Relaxed point defects in Hf3ZrO8 (P1)

Each is one defect in a periodic cell, named by the atoms that it adds and removes. Nearby atoms may have rearranged, and its site needn't be the most stable one. Unless it was free, the lattice is the bulk crystal's, which may come from another functional.

V in place of one Zr atom (Hf24O64VZr7, charge -2, atomic moments summing to 2.7 μB), loosely relaxed in r2SCAN:
96
Lattice="-0.0023 -0.0165 10.5124 10.0809 -0.0064 5.2557 -0.0294 10.1297 5.2562" pbc="T T T"
Hf 0.047 0.003 0.049
O 0.971 0.729 1.741
Hf 0.051 2.469 2.271
O 1.668 3.293 3.168
O 4.117 1.31 3.713
O 6.749 0.709 4.402
O 1.641 0.771 4.422
O 1.681 5.808 4.416
Hf 2.685 2.51 4.856
Hf 0.001 0.008 5.233
Hf 5.006 0.024 5.203
Hf -0.005 5.05 5.243
Hf 5.019 5.078 5.262
O 1.015 3.256 5.793
O 6.057 3.279 5.795
O 0.961 8.29 5.78
O 3.662 1.288 6.276
O 8.704 1.267 6.276
O 3.654 6.357 6.294
O 3.687 3.812 6.489
O 0.955 0.714 7.026
O 6.012 0.735 6.987
O 0.935 5.738 7.021
O 6 5.8 7.013
Hf 0.002 2.53 7.533
Hf 5.02 2.537 7.525
Hf 4.974 7.653 7.531
Zr 2.677 0.011 7.85
Zr 7.709 0.005 7.859
Zr 2.659 5.072 7.88
Zr 7.705 5.058 7.869
V 2.571 9.943 8.058
O 1.691 3.215 8.407
O 6.709 3.226 8.419
O 1.658 8.096 8.417
O 6.712 8.293 8.418
O 4.045 1.269 8.864
O 9.069 1.266 8.919
O 4.053 6.323 8.93
O 9.087 6.334 8.915
O 4.064 3.789 9.137
O 4.069 8.827 9.128
O 9.071 3.79 9.155
O 1.705 0.703 9.646
O 6.709 0.725 9.64
O 1.691 5.718 9.688
O 6.714 5.786 9.653
Hf 2.664 7.596 10.142
Hf 2.701 2.521 10.172
Hf 7.712 2.529 10.168
Hf 7.71 7.606 10.155
Hf 5.014 -0.005 10.521
Hf -0.015 5.038 10.524
Hf 5.024 5.067 10.517
O 1.011 3.25 11.046
O 6.079 3.313 11.071
O 0.997 8.34 11.059
O 6.042 8.332 11.056
O 3.83 1.384 11.408
O 8.72 1.27 11.528
O 8.696 6.322 11.523
O 3.668 6.363 11.55
O 3.667 8.881 11.723
O 8.691 8.853 11.743
O 3.673 3.832 11.757
O 8.731 3.782 11.76
O 6.055 0.712 12.267
O 0.962 5.801 12.271
O 6.002 5.811 12.275
Hf 4.99 2.488 12.792
Hf -0.021 7.604 12.797
Hf 5.014 7.623 12.778
Hf 10.049 7.571 12.783
Zr 7.737 -0.009 13.136
Zr 7.692 5.039 13.122
Zr 2.675 5.097 13.143
O 6.72 3.205 13.677
O 1.679 8.282 13.676
O 6.708 8.288 13.684
O 9.108 1.268 14.184
O 9.075 6.314 14.182
O 4.056 6.362 14.201
O 4.049 3.818 14.378
O 9.093 3.781 14.394
O 9.082 8.847 14.382
O 4.051 8.872 14.357
O 6.712 5.768 14.912
Hf 7.726 2.51 15.417
Hf 2.686 7.637 15.449
Hf 7.709 7.586 15.422
O 6.039 8.307 16.314
O 8.702 6.324 16.792
O 8.735 3.766 17.015
O 8.701 8.843 16.997
O 3.655 8.877 16.968
O 9.091 8.842 19.639

V in place of one Zr atom (Hf48O128VZr15, charge +1), relaxed in r2SCAN:
192
Lattice="10.0538 10.1398 -0.0004 -10.1103 10.1361 0.0004 10.0798 -0.0146 10.5119" pbc="T T T"
Hf -5.06 5.109 0.004
Hf 5.025 5.087 0.003
O 1.01 13.434 0.547
O 6.055 13.459 0.549
O 1.025 3.261 0.574
O -4.096 8.35 0.576
O 1.003 8.353 0.558
O 6.054 8.369 0.562
O -4.017 13.472 0.564
O 0.955 18.459 0.551
O -6.246 11.561 0.833
O -1.374 6.348 1.019
O 3.667 6.378 1.032
O -1.368 11.425 1.011
O 3.686 11.446 1.009
O 8.88 11.407 1.025
O -1.386 16.497 1.024
O 3.636 16.584 1.039
O -1.356 3.799 1.246
O 3.691 3.849 1.24
O -1.383 8.869 1.24
O 3.688 8.897 1.243
O 8.724 8.875 1.238
O -1.356 13.948 1.234
O 3.671 13.986 1.227
O -6.484 9.072 1.437
O 6.019 5.843 1.742
O -4.046 10.882 1.739
O 0.969 10.883 1.744
O 6.062 10.926 1.725
O 0.961 15.975 1.744
O 1.343 0.628 1.849
O -4.089 5.84 1.762
O 0.965 5.797 1.754
Hf -5.094 12.645 2.23
Hf -0.018 2.6 2.303
Hf -0.018 7.606 2.282
Hf 5.02 7.614 2.286
Hf -5.094 7.668 2.32
Hf -0.019 12.68 2.276
Hf 5.02 12.698 2.264
Hf -0.077 17.727 2.273
Zr -2.401 5.088 2.604
Zr 2.665 5.069 2.613
Zr -2.379 10.15 2.611
Zr 2.66 10.147 2.615
Zr 7.71 10.139 2.618
Zr -2.424 15.185 2.606
Zr 2.646 15.225 2.619
V 2.539 20.155 2.756
O 1.669 3.243 3.183
O -3.392 8.328 3.202
O 1.672 8.302 3.173
O 6.708 8.329 3.179
O -3.39 13.373 3.164
O 1.661 13.396 3.168
O 6.705 13.378 3.173
O 1.661 18.567 3.172
O 3.871 1.148 3.463
O 4.052 11.408 3.641
O 9.139 11.392 3.648
O -1.003 6.338 3.662
O 4.052 6.31 3.667
O 9.068 6.332 3.652
O -1.017 11.41 3.66
O 4.011 16.486 3.679
O 4.075 3.71 3.879
O 9.099 8.846 3.874
O -0.993 8.863 3.881
O 4.043 8.852 3.889
O -1.008 13.931 3.876
O 4.036 13.939 3.871
O 9.082 13.927 3.857
O 3.993 18.978 3.944
O 1.672 5.798 4.395
O 6.702 5.79 4.393
O 11.783 10.75 4.403
O -3.44 10.904 4.376
O 1.656 10.874 4.384
O 6.729 10.865 4.388
O 6.688 15.936 4.394
O 1.615 15.993 4.367
Hf 2.673 2.48 4.878
Hf -2.354 7.597 4.909
Hf 2.674 7.592 4.912
Hf 7.707 7.585 4.907
Hf -2.386 12.678 4.896
Hf 2.668 12.67 4.904
Hf 7.704 12.673 4.91
Hf 2.66 17.729 4.969
Hf 5.021 5.038 5.246
Hf -0.003 5.053 5.244
Hf -0.021 10.135 5.247
Hf 5.034 10.127 5.245
Hf -0.044 15.204 5.245
Hf 10.046 10.109 5.266
Hf 5.01 15.199 5.252
Hf 5.01 20.222 5.264
O 6.078 3.283 5.825
O 1.019 8.348 5.811
O 6.056 8.335 5.814
O 11.084 8.333 5.808
O 1.002 13.425 5.794
O 6.049 13.418 5.795
O 11.078 13.382 5.78
O 6.03 18.477 5.827
O 3.67 11.401 6.235
O 13.782 11.398 6.218
O 3.671 6.331 6.277
O 8.711 6.341 6.278
O -1.389 11.407 6.262
O 8.705 11.41 6.272
O 3.648 16.472 6.287
O 8.69 16.472 6.27
O 3.685 3.775 6.485
O 8.738 3.799 6.494
O 13.762 8.845 6.531
O -1.361 8.856 6.492
O 3.692 8.858 6.516
O 8.719 8.863 6.497
O 3.669 13.928 6.486
O 8.714 13.93 6.482
O 6.032 0.718 7.02
O 0.971 5.784 6.998
O 6.008 5.792 7.007
O 11.061 5.808 6.999
O 0.961 10.881 7.001
O 6.015 10.877 6.985
O 11.061 10.878 6.984
O 5.986 15.934 7.01
Hf 5.048 2.527 7.527
Hf -0.022 7.58 7.521
Hf 5.029 7.587 7.541
Hf 10.056 7.591 7.548
Hf -0.03 12.672 7.526
Hf 5.014 12.666 7.526
Hf 10.058 12.667 7.528
Hf 5.005 17.725 7.565
Zr 2.683 5.052 7.854
Zr 7.708 5.057 7.875
Zr -2.379 10.136 7.859
Zr 2.656 10.13 7.852
Zr 7.698 10.146 7.872
Zr 12.74 10.131 7.875
Zr 2.642 15.198 7.87
Zr 7.687 15.197 7.868
O 6.738 3.21 8.44
O 1.635 8.308 8.433
O 11.738 8.312 8.437
O 1.644 13.385 8.415
O 6.701 13.372 8.423
O 11.741 13.365 8.418
O 6.684 18.44 8.438
O 6.679 8.326 8.455
O 4.008 11.396 8.83
O 9.107 1.259 8.902
O 4.037 6.337 8.921
O 9.073 6.334 8.927
O 14.119 6.34 8.931
O 9.081 11.404 8.912
O 14.116 11.405 8.902
O 9.058 16.474 8.92
O 9.096 3.783 9.146
O 9.066 8.856 9.144
O 4.042 13.93 9.129
O 9.076 13.931 9.132
O 14.124 13.938 9.129
O 9.055 18.996 9.132
O 3.995 8.86 9.196
O 14.128 8.862 9.152
O 6.699 5.805 9.646
O 6.688 10.889 9.636
O 11.745 10.863 9.647
O 6.681 15.941 9.643
O 11.728 15.928 9.637
O 11.748 5.792 9.65
O 1.655 10.861 9.676
O 16.811 10.854 9.665
Hf 2.628 7.581 10.149
Hf 7.739 2.512 10.172
Hf 7.685 7.602 10.182
Hf 12.752 7.603 10.174
Hf 2.668 12.678 10.151
Hf 7.703 12.676 10.167
Hf 12.75 12.676 10.154
Hf 7.67 17.726 10.167
Hf -0.009 10.067 10.443
Hf 10.068 5.056 10.505
Hf 10.058 10.127 10.501
Hf 15.108 10.136 10.506
Hf 5.018 10.153 10.491
Hf 10.045 15.196 10.505

V in place of one Zr atom (Hf48O128VZr15, charge -1, atomic moments summing to 1.9 μB), relaxed in r2SCAN:
192
Lattice="10.0538 10.1398 -0.0004 -10.1103 10.1361 0.0004 10.0798 -0.0146 10.5119" pbc="T T T"
Hf -5.053 5.079 0.005
Hf -0.013 5.067 0.001
Hf -10.065 10.129 0.033
Hf -5.098 10.149 0.014
O 1.025 3.278 0.541
O -4.054 8.343 0.549
O 1.002 8.351 0.545
O 6.045 8.354 0.545
O 0.988 13.414 0.549
O 6.035 13.419 0.548
O 0.946 18.44 0.532
O -4.051 13.424 0.551
O -1.375 6.347 1.021
O 3.671 6.363 1.02
O -1.383 11.42 1.02
O 3.653 11.424 1.02
O 8.709 11.404 1.02
O -6.39 11.455 0.998
O -1.405 16.483 1.023
O 3.635 16.499 1.03
O -1.339 3.786 1.241
O 3.684 3.822 1.24
O -6.449 8.905 1.233
O -1.371 8.871 1.231
O 3.671 8.879 1.228
O 8.712 8.865 1.246
O -1.38 13.939 1.237
O 3.657 13.946 1.234
O 1.033 0.71 1.749
O 0.972 5.816 1.746
O 0.952 10.872 1.749
O 5.991 10.876 1.747
O -4.079 5.806 1.755
O 6.007 5.813 1.752
O -4.075 10.868 1.752
O 0.935 15.934 1.76
Hf 0.043 2.482 2.274
Hf -5.097 7.644 2.273
Hf -0.023 7.607 2.277
Hf 5.02 7.613 2.274
Hf -5.11 12.645 2.284
Hf -0.035 12.677 2.277
Hf 5.007 12.68 2.274
Hf -0.034 17.751 2.29
Zr -2.375 5.064 2.607
Zr 2.67 5.088 2.618
Zr -2.388 10.139 2.616
Zr 2.653 10.147 2.612
Zr 7.691 10.139 2.611
Zr -2.407 15.205 2.615
Zr 2.639 15.214 2.616
V -7.425 10.076 2.685
O 1.67 3.276 3.172
O -3.378 8.303 3.165
O 1.666 8.306 3.168
O 6.701 8.299 3.174
O -3.393 13.361 3.166
O 1.654 13.369 3.168
O 6.688 13.369 3.169
O 1.632 18.478 3.178
O 4.035 1.248 3.664
O -1 6.341 3.66
O 4.047 6.349 3.672
O 9.081 6.343 3.669
O -1.008 11.41 3.666
O 4.028 11.416 3.662
O 9.054 11.409 3.659
O 4.012 16.485 3.665
O 4.013 19.006 3.849
O 4.054 3.791 3.873
O -0.998 8.862 3.875
O 4.04 8.87 3.869
O 9.072 8.865 3.88
O -1.012 13.934 3.873
O 4.025 13.938 3.874
O 9.061 13.932 3.885
O 1.666 5.808 4.399
O 6.71 5.785 4.398
O -3.385 10.86 4.395
O 1.656 10.86 4.391
O 6.691 10.861 4.391
O 11.717 10.883 4.368
O 1.636 15.942 4.388
O 6.685 15.926 4.395
Hf 2.674 2.5 4.873
Hf -2.378 7.599 4.902
Hf 2.67 7.608 4.911
Hf 7.709 7.601 4.912
Hf -2.388 12.672 4.9
Hf 2.655 12.674 4.906
Hf 7.699 12.673 4.908
Hf 2.64 17.761 4.887
Hf 5.018 0.004 5.224
Hf -0.016 5.058 5.248
Hf 10.066 5.069 5.247
Hf 5.012 10.134 5.247
Hf 10.068 10.136 5.23
Hf 4.995 15.21 5.248
Hf 5.019 5.058 5.254
Hf -0.034 10.135 5.25
O 6.058 3.27 5.805
O 1 8.344 5.805
O 6.038 8.339 5.803
O 11.078 8.341 5.804
O 0.985 13.411 5.795
O 6.025 13.412 5.799
O 11.068 13.407 5.801
O 6.003 18.471 5.79
O 3.665 6.347 6.282
O 8.706 6.344 6.279
O -1.39 11.415 6.275
O 3.654 11.415 6.269
O 8.699 11.414 6.273
O 13.733 11.419 6.28
O 3.634 16.488 6.272
O 8.68 16.485 6.277
O 3.69 3.799 6.495
O 8.726 3.8 6.488
O -1.373 8.867 6.487
O 3.67 8.866 6.483
O 8.705 8.863 6.493
O 13.746 8.875 6.474
O 3.654 13.938 6.485
O 8.694 13.936 6.495
O 6.018 0.725 7.002
O 0.963 5.795 7.012
O 6.003 5.796 7.01
O 11.043 5.796 7.005
O 0.95 10.869 6.999
O 5.993 10.868 7.001
O 11.036 10.866 7.003
O 5.975 15.935 7.006
Hf 5.036 2.531 7.532
Hf -0.023 7.605 7.539
Hf 5.016 7.603 7.537
Hf 10.056 7.604 7.532
Hf -0.035 12.671 7.536
Hf 5.005 12.674 7.53
Hf 10.048 12.672 7.528
Hf 4.989 17.742 7.523
Zr 2.668 5.068 7.874
Zr 7.707 5.068 7.871
Zr -2.385 10.139 7.872
Zr 2.653 10.138 7.863
Zr 7.693 10.14 7.872
Zr 12.737 10.144 7.866
Zr 2.637 15.207 7.868
Zr 7.681 15.21 7.872
O 6.725 3.224 8.429
O 1.668 8.294 8.425
O 6.708 8.29 8.425
O 11.747 8.299 8.422
O 1.652 13.366 8.418
O 6.692 13.366 8.423
O 11.735 13.362 8.427
O 6.677 18.432 8.422
O 9.101 1.274 8.923
O 4.046 6.34 8.932
O 9.082 6.339 8.923
O 14.123 6.342 8.918
O 4.027 11.407 8.904
O 9.072 11.406 8.92
O 14.112 11.41 8.924
O 9.058 16.477 8.924
O 9.096 3.796 9.132
O 4.044 8.865 9.123
O 9.08 8.86 9.132
O 14.123 8.864 9.123
O 4.028 13.93 9.13
O 9.066 13.93 9.133
O 14.111 13.932 9.136
O 9.054 19.003 9.134
O 11.749 5.79 9.648
O 1.666 10.849 9.635
O 6.69 10.855 9.65
O 11.739 10.856 9.649
O 6.683 15.925 9.649
O 6.711 5.784 9.652
O 16.779 10.857 9.651
O 11.73 15.917 9.658
Hf 7.739 2.524 10.17
Hf 2.676 7.615 10.179
Hf 7.702 7.597 10.168
Hf 12.752 7.599 10.158
Hf 2.668 12.656 10.176
Hf 7.687 12.662 10.167
Hf 12.739 12.67 10.163
Hf 7.692 17.739 10.165
Hf 10.051 10.129 10.502
Hf 15.093 10.131 10.503
Hf 4.999 15.194 10.509
Hf 10.039 15.199 10.508

V in place of one Zr atom (Hf48O128VZr15, atomic moments summing to 1 μB), relaxed in r2SCAN:
192
Lattice="10.0538 10.1398 -0.0004 -10.1103 10.1361 0.0004 10.0798 -0.0146 10.5119" pbc="T T T"
Hf -5.055 5.091 0.004
Hf 5.03 5.077 0
O 1.001 8.342 0.548
O 6.048 8.353 0.547
O 0.997 13.413 0.541
O 6.049 13.429 0.544
O 0.936 18.43 0.528
O 1.021 3.245 0.558
O -4.073 8.337 0.555
O -4.031 13.451 0.552
O -6.286 11.536 0.877
O -1.373 6.343 1.019
O 3.668 6.37 1.028
O -1.377 11.418 1.013
O 3.673 11.43 1.015
O 8.827 11.402 1.025
O -1.402 16.482 1.02
O 3.632 16.529 1.037
O -1.35 3.794 1.24
O 3.684 3.841 1.236
O -1.378 8.865 1.234
O 3.68 8.886 1.23
O 8.72 8.867 1.238
O -1.369 13.937 1.23
O 3.667 13.959 1.227
O -6.475 8.978 1.288
O 6.01 5.823 1.748
O -4.06 10.87 1.743
O 0.959 10.869 1.746
O 6.034 10.893 1.734
O 1.227 0.617 1.82
O -4.089 5.824 1.757
O 0.967 5.792 1.753
O 0.939 15.932 1.757
Hf -5.106 12.636 2.25
Hf -0.001 2.568 2.295
Hf -0.021 7.602 2.276
Hf 5.021 7.613 2.278
Hf -5.12 7.675 2.281
Hf -0.03 12.673 2.273
Hf 5.017 12.687 2.268
Hf -0.056 17.726 2.28
Zr -2.394 5.084 2.602
Zr 2.676 5.078 2.616
Zr -2.389 10.141 2.609
Zr 2.658 10.145 2.61
Zr 7.714 10.134 2.614
Zr -2.415 15.188 2.606
Zr 2.647 15.218 2.617
V 12.591 10.061 2.79
O 1.677 3.242 3.177
O -3.402 8.316 3.182
O 1.671 8.296 3.166
O 6.708 8.309 3.171
O -3.393 13.358 3.161
O 1.661 13.37 3.159
O 6.707 13.366 3.164
O 1.631 18.463 3.177
O 3.954 1.211 3.57
O 4.045 11.411 3.649
O -1.001 6.337 3.66
O 4.052 6.335 3.673
O 9.076 6.332 3.665
O -1.013 11.405 3.663
O 9.125 11.394 3.654
O 4.016 16.495 3.675
O 4.066 3.765 3.876
O -1.001 8.856 3.874
O 4.045 8.864 3.87
O 9.077 8.852 3.881
O -1.01 13.929 3.871
O 4.036 13.94 3.866
O 9.081 13.926 3.858
O 3.954 19.013 3.884
O 1.674 5.795 4.398
O 6.71 5.783 4.394
O 11.77 10.775 4.403
O -3.411 10.875 4.385
O 1.66 10.858 4.387
O 6.721 10.859 4.385
O 1.636 15.938 4.388
O 6.69 15.921 4.394
Hf 2.695 2.507 4.88
Hf -2.375 7.596 4.902
Hf 2.676 7.602 4.907
Hf 7.706 7.589 4.91
Hf -2.388 12.672 4.894
Hf 2.662 12.672 4.897
Hf 7.705 12.67 4.906
Hf 2.637 17.736 4.926
Hf -0.008 5.057 5.245
Hf -5.082 10.118 5.226
Hf -0.029 10.133 5.243
Hf 5.025 10.132 5.24
Hf -0.047 15.197 5.25
Hf 4.999 15.208 5.246
Hf 5.024 5.055 5.252
Hf 10.037 10.108 5.264
O 6.062 3.272 5.808
O 1.006 8.338 5.801
O 6.042 8.333 5.803
O 11.071 8.324 5.813
O 0.989 13.404 5.789
O 6.038 13.41 5.788
O 11.072 13.384 5.782
O 6.002 18.473 5.795
O 3.662 11.409 6.246
O 13.755 11.411 6.247
O 3.668 6.342 6.284
O 8.705 6.339 6.283
O -1.392 11.408 6.267
O 8.696 11.408 6.275
O 3.638 16.479 6.284
O 8.684 16.478 6.271
O 3.683 3.789 6.485
O 8.728 3.796 6.488
O -1.37 8.859 6.485
O 3.677 8.864 6.485
O 8.708 8.861 6.496
O 13.75 8.862 6.495
O 3.661 13.933 6.479
O 8.706 13.931 6.479
O 6.018 0.717 7.004
O 0.968 5.782 7.004
O 6.003 5.79 7.012
O 11.046 5.792 7.008
O 0.951 10.866 6.999
O 6.002 10.865 6.988
O 11.044 10.864 6.993
O 5.98 15.933 7.003
Hf 5.043 2.529 7.527
Hf -0.015 7.589 7.526
Hf 5.018 7.599 7.54
Hf 10.055 7.592 7.544
Hf -0.034 12.667 7.526
Hf 5.012 12.667 7.522
Hf 10.054 12.668 7.527
Hf 4.995 17.737 7.537
Zr 2.655 10.133 7.85
Zr 2.678 5.069 7.877
Zr 7.706 5.058 7.873
Zr -2.387 10.139 7.857
Zr 7.69 10.14 7.879
Zr 12.74 10.136 7.869
Zr 2.641 15.202 7.869
Zr 7.685 15.203 7.865
O 6.735 3.206 8.432
O 1.659 8.297 8.428
O 6.702 8.294 8.432
O 11.746 8.298 8.427
O 1.649 13.369 8.407
O 6.702 13.363 8.413
O 11.741 13.362 8.419
O 6.685 18.433 8.422
O 9.106 1.26 8.91
O 4.048 6.344 8.937
O 9.082 6.327 8.929
O 14.124 6.342 8.925
O 4.012 11.402 8.851
O 9.08 11.402 8.915
O 14.119 11.407 8.913
O 9.06 16.476 8.918
O 9.099 3.782 9.138
O 4.033 8.863 9.136
O 9.075 8.853 9.136
O 14.128 8.863 9.13
O 4.041 13.932 9.121
O 9.072 13.929 9.125
O 14.12 13.934 9.129
O 9.057 18.997 9.127
O 6.691 10.867 9.641
O 11.745 10.852 9.648
O 6.685 15.928 9.642
O 6.712 5.783 9.651
O 11.755 5.779 9.655
O 1.664 10.848 9.661
O 16.802 10.849 9.66
O 11.735 15.922 9.654
Hf 7.747 2.509 10.169
Hf 2.67 7.622 10.184
Hf 7.694 7.596 10.175
Hf 12.754 7.6 10.164
Hf 2.675 12.672 10.151
Hf 7.695 12.667 10.164
Hf 12.745 12.669 10.158
Hf 7.682 17.725 10.164
Hf 10.072 5.049 10.508
Hf 0.004 10.071 10.474
Hf 4.991 10.14 10.507
Hf 10.054 10.123 10.502
Hf 15.101 10.129 10.502
Hf 10.046 15.195 10.502

V in place of one Zr atom (Hf24O64VZr7, charge +1), loosely relaxed in HSE06:
96
Lattice="-0.0023 -0.0165 10.5124 10.0809 -0.0064 5.2557 -0.0294 10.1297 5.2562" pbc="T T T"
O 1.374 0.626 1.861
O 1.654 3.253 3.18
O 3.84 1.141 3.42
O 1.715 0.622 4.395
O 6.687 0.76 4.371
O 1.646 5.802 4.372
Hf 2.666 2.473 4.864
Hf -0.014 5.045 5.253
Hf 5.009 5.067 5.264
O 1.029 3.261 5.782
O 6.095 3.329 5.811
O 0.974 8.318 5.82
O 3.766 1.272 6.16
O 8.919 1.252 6.261
O 3.661 6.425 6.291
O 3.687 3.818 6.488
O 3.59 9.08 6.724
O 1.014 0.754 6.98
O 6.115 0.775 6.968
O 0.986 5.823 6.991
O 5.99 5.841 7.009
Hf 0 2.519 7.525
Hf 5.046 2.531 7.494
Hf 10.054 2.587 7.553
Hf 4.977 7.656 7.58
Zr 2.671 5.067 7.87
Zr 7.661 5.061 7.856
V 2.547 9.999 8.016
O 6.712 3.245 8.435
O 1.655 3.28 8.417
O 1.673 8.447 8.434
O 6.668 8.335 8.473
O 4.023 1.246 8.781
O 9.147 1.24 8.888
O 4.016 6.337 8.931
O 9.053 6.32 8.904
O 4.056 3.794 9.126
O 9.09 3.778 9.121
O 4.004 8.83 9.226
O 6.73 0.754 9.628
O 6.697 5.8 9.639
O 1.626 5.857 9.616
O 1.663 0.738 9.663
Hf 2.693 2.535 10.132
Hf 7.72 2.529 10.167
Hf 2.681 7.576 10.225
Hf 7.693 7.567 10.168
Hf 5.058 0.006 10.488
Hf -0.015 5.039 10.495
Hf 5.026 5.052 10.514
Hf 5.051 10.063 10.52
O 1.034 3.261 11.087
O 6.103 3.326 11.088
O 1.008 8.335 11.08
O 6.059 8.333 11.114
O 3.893 1.423 11.298
O 8.74 1.256 11.506
O 3.674 6.342 11.547
O 8.722 6.332 11.531
O 3.693 3.825 11.752
O 8.752 3.787 11.753
O 3.701 8.848 11.831
O 8.717 8.846 11.766
O 6.066 0.74 12.243
O 0.981 5.791 12.245
O 6.021 5.818 12.261
Hf 5.007 2.484 12.741
Hf 5.025 7.563 12.845
Hf 10.019 7.556 12.792
Zr 7.707 -0.016 13.111
Zr 2.66 5.023 13.123
Zr 7.675 5.01 13.133
Zr 2.634 10.101 13.123
Zr 7.711 10.116 13.136
O 6.72 3.21 13.693
O 1.606 8.315 13.708
O 6.668 8.349 13.735
O 9.076 1.233 14.141
O 4.01 6.287 14.182
O 9.035 6.305 14.161
O 4.058 3.701 14.395
O 9.08 3.761 14.406
O 9.067 8.818 14.404
O 3.974 8.83 14.485
O 6.666 5.806 14.89
Hf 7.726 2.496 15.415
Hf 2.605 7.553 15.421
Hf 7.665 7.567 15.438
Hf -0.018 10.038 15.691
Hf 10.044 10.085 15.769
O 5.99 8.34 16.363
O 8.707 6.307 16.77
O 8.728 3.773 17.021
O 8.701 8.832 17.013
Hf 10.042 7.547 18.037
O 9.052 8.826 19.651

V in place of one Zr atom (Hf24O64VZr7, atomic moments summing to 1 μB), loosely relaxed in HSE06:
96
Lattice="-0.0023 -0.0165 10.5124 10.0809 -0.0064 5.2557 -0.0294 10.1297 5.2562" pbc="T T T"
O 1.247 0.625 1.821
Hf -0.006 2.56 2.298
O 1.667 3.259 3.179
O 3.939 1.206 3.54
O 1.707 0.645 4.39
O 6.706 0.756 4.381
O 1.662 5.813 4.392
Hf 2.694 2.503 4.869
Hf -0.003 5.048 5.254
Hf 5.023 5.071 5.264
O 1.03 3.253 5.784
O 6.09 3.313 5.81
O 0.966 8.295 5.801
O 3.73 1.276 6.207
O 8.868 1.254 6.268
O 3.664 6.378 6.291
O 3.694 3.806 6.491
O 3.612 8.975 6.563
O 1.005 0.742 6.981
O 6.082 0.762 6.967
O 0.976 5.792 7.008
O 6.004 5.836 7.001
Hf 0.003 2.518 7.525
Hf 5.046 2.526 7.509
Hf 4.959 7.662 7.54
Zr 2.672 5.061 7.876
Zr 7.674 5.063 7.862
V 2.499 10.045 8.051
O 6.716 3.243 8.432
O 1.668 3.256 8.417
O 1.642 8.331 8.443
O 6.659 8.338 8.457
O 4.024 1.262 8.818
O 9.134 1.238 8.896
O 4.022 6.35 8.925
O 9.056 6.323 8.907
O 4.057 3.8 9.133
O 9.092 3.774 9.13
O 3.963 8.868 9.151
O 6.72 0.75 9.627
O 1.649 5.803 9.64
O 6.698 5.798 9.637
O 1.675 0.729 9.652
Hf 2.701 2.528 10.146
Hf 7.716 2.523 10.169
Hf 2.658 7.582 10.182
Hf 7.691 7.576 10.169
Hf 5.029 -0.004 10.509
Hf -0.017 5.034 10.51
Hf 5.023 5.062 10.522
Hf 5.01 10.106 10.477
O 1.027 3.242 11.079
O 6.099 3.326 11.081
O 0.998 8.328 11.085
O 6.035 8.347 11.072
O 3.855 1.399 11.36
O 8.736 1.254 11.513
O 8.715 6.322 11.523
O 3.668 6.351 11.547
O 3.692 3.828 11.763
O 8.753 3.781 11.759
O 8.713 8.847 11.773
O 3.679 8.866 11.769
O 6.067 0.734 12.248
O 0.979 5.786 12.261
O 6.023 5.828 12.259
Hf 5.005 2.484 12.763
Hf -0.025 7.563 12.798
Hf 5.012 7.591 12.806
Hf 10.042 7.561 12.796
Zr 7.686 5.02 13.125
Zr 2.673 5.058 13.143
Zr 2.646 10.114 13.115
Zr 7.694 10.113 13.135
O 6.719 3.213 13.69
O 1.635 8.316 13.706
O 6.679 8.325 13.707
O 9.086 1.239 14.152
O 4.031 6.323 14.19
O 9.053 6.305 14.165
O 4.056 3.752 14.397
O 9.085 3.765 14.406
O 9.052 8.827 14.414
O 4.013 8.852 14.41
O 6.688 5.789 14.891
Hf 7.732 2.498 15.415
Hf 2.661 7.605 15.447
Hf 7.68 7.563 15.43
Hf 0.002 10.053 15.739
Hf 10.033 10.084 15.774
O 6.014 8.331 16.336
O 8.714 6.31 16.777
O 8.739 3.768 17.028
O 8.709 8.834 17.026
Zr 7.684 10.109 18.383
O 9.058 8.831 19.665
